Relaxed structures from a DFT study of an interstitial N2 molecule in amorphous In-Ga oxide (In:Ga = 1:2)

They can include metastable forms and reference structures, such as a clean host or a free molecule. Learned potentials proposed many of the starting structures, and made any amorphous part.

A periodic cell (Ga48In24N2O108), relaxed in r2SCAN:
182
Lattice="13.1035 0 0 0 13.1035 0 0 0 13.1035" pbc="T T T"
O 5.422 1.258 0.062
O 3.121 9.992 0.079
In 9.335 10.28 0.17
Ga 4.516 6.116 0.288
N 5.392 11.865 0.307
O 0.717 8.252 0.475
O 6.472 6.484 0.812
O 8.634 8.386 0.808
O 0.558 11.176 0.858
O 5.959 9.335 0.989
Ga 3.26 1.353 1.066
O 6.024 3.55 1.14
O 10.79 0.718 1.153
O 8.615 2.852 1.24
O 3.628 7.714 1.224
In 7.806 4.867 1.314
O 9.745 5.943 1.334
N 5.244 11.729 1.382
In 6.906 1.665 1.529
Ga 11.695 5.328 1.468
O 11.054 9.906 1.542
Ga 0.406 3.115 1.606
Ga 4.201 9.448 1.562
O 11.588 3.413 1.705
Ga 6.985 8.016 1.699
O 9.072 11.638 1.694
Ga 10.184 2.299 2.016
O 4.258 5.342 1.994
O 1.677 1.889 2.069
O 0.427 4.827 2.284
O 12.008 6.974 2.329
Ga 0.546 7.858 2.301
In 10.144 7.929 2.261
In 11.041 11.951 2.344
O 4.157 0.972 2.591
O 6.978 13.046 2.621
Ga 5.265 3.919 2.841
In 1.293 11.106 2.841
O 3.229 10.129 2.942
Ga 3.601 6.753 3.01
O 1.782 6.891 3.274
O 7.762 7.753 3.319
O 0.237 9.365 3.321
Ga 8.169 11.864 3.268
O 6.938 4.939 3.403
O 12.701 12.412 3.377
O 4.904 8.149 3.474
Ga 2.779 1.603 3.739
O 6.449 2.439 3.68
O 9.638 2.263 3.779
O 3.728 3.313 3.758
O 2.11 12.711 3.896
Ga 0.599 5.505 4.038
In 5.616 0.472 4.109
O 10.138 8.698 4.203
O 7.526 10.428 4.216
O 9.78 12.296 4.201
In 6.273 6.675 4.496
Ga 4.294 9.619 4.509
O 4.322 5.961 4.643
In 8.043 3.482 4.735
O 4.94 11.456 4.718
Ga 8.389 8.86 4.843
Ga 0.383 0.126 4.853
O 1.298 1.819 4.86
O 12.447 4.108 4.899
In 12.081 8.941 4.931
O 12.787 6.842 5.047
Ga 3.62 4.387 5.249
O 9.742 5.158 5.158
O 1.802 4.715 5.322
O 3.981 0.961 5.352
In 10.147 1.038 5.361
O 7.142 12.872 5.444
O 2.843 9.858 5.683
O 11.659 10.877 5.732
In 3.069 12.047 5.66
Ga 0.719 3.259 5.782
Ga 6.491 11.067 5.759
O 7.664 7.455 5.913
O 5.692 9.276 5.9
Ga 9.93 11.313 5.859
O 12.125 0.935 5.956
Ga 11.332 4.892 6.121
O 1.025 12.203 6.274
O 8.665 2.155 6.406
O 7.291 4.79 6.37
Ga 8.711 5.998 6.415
O 8.837 9.968 6.438
O 4.633 3.662 6.565
Ga 0.347 7.125 6.781
Ga 4.549 1.846 6.857
O 12.833 8.832 6.889
O 9.505 12.73 6.942
Ga 7.68 0.414 7.143
O 2.139 7.451 7.187
O 5.138 6.529 7.295
Ga 5.828 8.299 7.448
Ga 2.662 9.255 7.379
In 12.931 10.929 7.419
O 10.698 3.862 7.536
O 12.551 5.687 7.462
O 0.484 2.846 7.554
O 6.78 11.389 7.639
O 3.662 12.029 7.621
O 6.023 1.173 7.701
Ga 12.692 1.259 7.733
Ga 6.212 5.025 7.846
Ga 3.387 6.332 7.929
O 9.717 6.309 7.875
O 3.19 1.673 8.128
Ga 9.551 2.509 8.149
O 2.538 4.732 8.07
Ga 8.321 10.214 8.262
O 4.235 8.971 8.354
O 1.523 10.164 8.522
O 11.078 1.419 8.555
O 7.191 8.757 8.569
Ga 2.606 0.028 8.729
O 0.673 0.048 8.752
O 8.383 1.151 8.835
In 0.556 4.535 8.874
O 5.658 3.799 9.046
In 5.131 11.404 9.023
Ga 10.484 4.959 9.108
O 9.813 9.169 9.11
O 11.689 11.349 9.07
O 7.134 6.012 9.193
In 3.637 3.36 9.261
In 8.733 7.422 9.374
In 10.25 12.929 9.523
O 9.151 3.702 9.62
O 8.728 11.492 9.559
In 6.544 1.911 9.676
O 3.68 6.614 9.729
O 12.014 4.122 10.087
O 0.722 6.347 10.128
O 3.471 12.264 10.126
Ga 11.034 9.996 10.158
Ga 4.167 8.42 10.266
Ga 1.165 9.799 10.26
O 10.321 6.307 10.445
O 6.211 12.872 10.414
O 2.117 4.048 10.608
O 5.218 9.967 10.551
Ga 0.397 0.003 10.655
O 12.627 9.035 10.735
O 4.603 2.168 10.752
Ga 2.363 5.925 10.85
O 1.723 1.23 10.858
O 2.424 8.687 10.99
Ga 7.808 12.187 11.011
O 11.805 0.356 11.156
In 6.551 5.939 11.16
In 12.179 6.887 11.257
O 1.008 11.391 11.256
Ga 8.794 3.489 11.445
O 7.985 7.671 11.408
O 9.145 0.255 11.477
O 7.125 2.774 11.524
In 4.409 0.246 11.576
O 5.147 7.556 11.705
Ga 1.904 2.701 11.885
Ga 11.972 3.716 11.888
O 10.82 10.702 11.869
O 5.042 4.857 12.047
In 6.481 9.152 11.985
O 10.395 2.755 12.114
O 7.673 10.809 12.185
O 8.375 5.159 12.25
Ga 10.582 0.884 12.423
Ga 5.268 3.037 12.429
Ga 9.351 6.875 12.535
O 2.71 6.334 12.553
O 10.906 7.91 12.598
O 12.04 5.341 12.737
O 0.308 2.922 12.8
Ga 2.441 8.184 12.869
Ga 2.008 11.437 12.858
In 12.35 9.692 12.996
O 3.303 2.823 13.054
O 2.92 12.987 13.082

A periodic cell (Ga48In24N2O108), relaxed in HSE06:
182
Lattice="13.1035 0 0 0 13.1035 0 0 0 13.1035" pbc="T T T"
O 5.489 1.262 0.046
O 3.133 9.984 0.077
In 9.332 10.299 0.165
Ga 4.51 6.11 0.293
N 5.419 11.864 0.338
O 0.723 8.268 0.481
O 6.488 6.482 0.805
O 8.657 8.405 0.812
O 0.584 11.169 0.852
O 5.953 9.326 0.964
O 10.765 0.716 1.145
Ga 3.22 1.341 1.086
O 6.037 3.554 1.153
O 3.627 7.705 1.216
O 8.611 2.86 1.257
In 7.812 4.87 1.322
O 9.739 5.959 1.347
N 5.273 11.733 1.407
In 6.91 1.675 1.546
Ga 11.687 5.331 1.462
O 11.059 9.931 1.532
Ga 0.396 3.123 1.601
Ga 4.201 9.432 1.565
O 11.583 3.413 1.7
Ga 7 8.024 1.666
O 9.066 11.623 1.706
Ga 10.181 2.302 2.016
O 4.271 5.348 1.998
O 1.659 1.895 2.078
In 10.167 7.949 2.244
O 0.406 4.826 2.288
O 12.008 6.981 2.309
Ga 0.547 7.857 2.301
In 11.027 11.963 2.346
O 4.141 0.964 2.597
O 6.99 13.073 2.65
Ga 5.277 3.927 2.845
In 1.287 11.101 2.838
O 3.227 10.138 2.931
Ga 3.599 6.752 3.008
O 1.781 6.879 3.256
O 7.728 7.79 3.305
O 0.238 9.361 3.323
Ga 8.165 11.869 3.276
O 6.947 4.947 3.412
O 12.69 12.403 3.372
O 4.872 8.159 3.464
O 6.452 2.447 3.694
O 3.738 3.311 3.747
Ga 2.784 1.603 3.754
O 9.643 2.27 3.781
O 2.094 12.69 3.913
Ga 0.599 5.5 4.035
In 5.61 0.477 4.117
O 10.134 8.687 4.184
O 7.535 10.447 4.246
O 9.776 12.306 4.198
In 6.269 6.706 4.464
Ga 4.277 9.625 4.508
O 4.339 5.96 4.633
In 8.043 3.492 4.741
O 4.923 11.453 4.738
Ga 8.39 8.863 4.839
Ga 0.378 0.114 4.851
O 1.3 1.807 4.865
O 12.456 4.107 4.907
In 12.069 8.943 4.916
O 12.794 6.846 5.025
Ga 3.626 4.388 5.232
O 9.743 5.138 5.173
In 10.162 1.046 5.348
O 1.808 4.703 5.303
O 3.979 0.953 5.355
O 7.106 12.873 5.472
O 2.838 9.863 5.693
O 11.632 10.859 5.737
In 3.052 12.044 5.678
Ga 0.727 3.253 5.778
Ga 6.468 11.061 5.774
O 7.678 7.434 5.87
O 5.683 9.243 5.876
Ga 9.91 11.322 5.859
O 12.127 0.942 5.95
Ga 11.333 4.874 6.123
O 1 12.191 6.28
O 8.683 2.166 6.395
O 7.308 4.773 6.408
Ga 8.71 5.992 6.413
O 8.846 9.961 6.444
O 4.601 3.649 6.552
Ga 0.345 7.121 6.756
Ga 4.542 1.847 6.86
O 12.831 8.826 6.856
O 9.491 12.758 6.91
Ga 7.7 0.504 7.104
O 2.132 7.437 7.177
O 5.141 6.522 7.325
O 12.553 5.689 7.447
Ga 5.801 8.309 7.447
Ga 2.642 9.24 7.377
In 12.915 10.906 7.405
O 0.479 2.85 7.548
O 10.71 3.859 7.545
O 6.722 11.292 7.647
O 3.634 12.036 7.638
O 6.023 1.177 7.697
Ga 12.697 1.259 7.729
Ga 6.236 5.044 7.88
Ga 3.384 6.333 7.937
O 9.703 6.303 7.879
O 3.199 1.679 8.145
O 2.53 4.739 8.094
Ga 9.571 2.512 8.163
O 4.209 8.943 8.348
Ga 8.296 10.19 8.259
O 11.078 1.396 8.548
O 7.198 8.705 8.546
O 1.492 10.134 8.517
Ga 2.605 0.045 8.751
O 0.679 0.07 8.766
O 8.378 1.181 8.821
In 0.551 4.543 8.864
O 5.644 3.779 9.012
In 5.12 11.43 9.03
Ga 10.493 4.967 9.104
O 9.783 9.166 9.149
O 11.681 11.33 9.056
In 3.639 3.365 9.262
O 7.147 5.983 9.251
In 8.731 7.406 9.387
O 8.714 11.511 9.514
In 10.257 12.914 9.516
O 9.179 3.707 9.624
In 6.541 1.919 9.669
O 3.659 6.618 9.734
O 12.027 4.12 10.082
O 3.494 12.302 10.139
O 0.708 6.329 10.15
Ga 11.034 9.985 10.159
Ga 4.159 8.416 10.261
Ga 1.159 9.797 10.261
O 10.339 6.314 10.432
O 6.215 12.881 10.414
O 5.221 9.958 10.517
O 2.132 4.043 10.614
Ga 0.4 0.003 10.663
O 12.626 9.034 10.742
O 4.615 2.18 10.757
O 1.717 1.224 10.889
Ga 2.355 5.917 10.851
O 2.423 8.696 10.992
Ga 7.812 12.186 10.984
O 11.807 0.34 11.159
In 6.566 5.957 11.209
In 12.173 6.884 11.263
O 1.026 11.393 11.252
Ga 8.803 3.507 11.437
O 7.989 7.676 11.426
O 9.162 0.233 11.454
O 7.135 2.801 11.495
In 4.428 0.273 11.591
O 5.156 7.565 11.689
Ga 1.914 2.705 11.89
Ga 11.975 3.719 11.882
O 10.822 10.679 11.873
In 6.472 9.165 11.962
O 10.399 2.754 12.106
O 5.061 4.859 12.068
O 7.689 10.799 12.151
O 8.396 5.167 12.263
Ga 10.579 0.887 12.411
Ga 5.293 3.035 12.432
O 2.716 6.339 12.546
Ga 9.352 6.887 12.556
O 10.917 7.899 12.607
O 12.024 5.337 12.735
O 0.317 2.944 12.799
Ga 2.442 8.184 12.866
Ga 2.03 11.43 12.852
In 12.354 9.696 13.003
O 3.316 2.786 13.056
O 2.952 12.973 13.091
